Relaxed crystal structures

KAlH4 (I41/a), relaxed in r2SCAN:
{"group": "I4_1/a", "origin": 2, "cell": {"a": 5.346, "c": 12.592}, "sites": [["K", "4a", 0, 0.25, 0.125], ["Al", "4b", 0, 0.25, 0.625], ["H", "16f", 0.2335, 0.344, 0.5527]]}

KAl2H7 (P4/mmm), relaxed in PBEsol:
{"group": "P4/mmm", "cell": {"a": 3.478, "c": 9.077}, "sites": [["K", "1d", 0.5, 0.5, 0.5], ["Al", "2g", 0, 0, 0.1877], ["H", "1a", 0, 0, 0], ["H", "2g", 0, 0, 0.3739], ["H", "4i", 0, 0.5, 0.1846]]}

KAl2H7 (P-1), relaxed in r2SCAN:
{"group": "P-1", "cell": {"a": 4.378, "b": 4.478, "c": 6.307, "alpha": 111.6, "beta": 89.37, "gamma": 102.34}, "sites": [["K", "1a", 0, 0, 0], ["Al", "2i", 0.3653, 0.2652, 0.5763], ["H", "1b", 0, 0, 0.5], ["H", "2i", 0.2664, 0.4755, 0.4103], ["H", "2i", 0.272, 0.4923, 0.8263], ["H", "2i", 0.4827, 0.9917, 0.3179]]}

KAl2H7 (P-1), relaxed in r2SCAN:
{"group": "P-1", "cell": {"a": 8.748, "b": 4.478, "c": 7.727, "alpha": 114.99, "beta": 54.77, "gamma": 102.4}, "sites": [["K", "1a", 0, 0, 0], ["K", "1d", 0.5, 0, 0], ["Al", "2i", 0.8942, 0.2617, 0.572], ["Al", "2i", 0.3948, 0.2683, 0.5803], ["H", "2i", 0.7591, 0.9925, 0.48], ["H", "2i", 0.9335, 0.4736, 0.404], ["H", "2i", 0.4226, 0.4772, 0.4169], ["H", "2i", 0.717, 0.4816, 0.8183], ["H", "2i", 0.2283, 0.502, 0.8335], ["H", "2i", 0.0878, 0.9951, 0.3186], ["H", "2i", 0.5772, 0.9887, 0.3179]]}
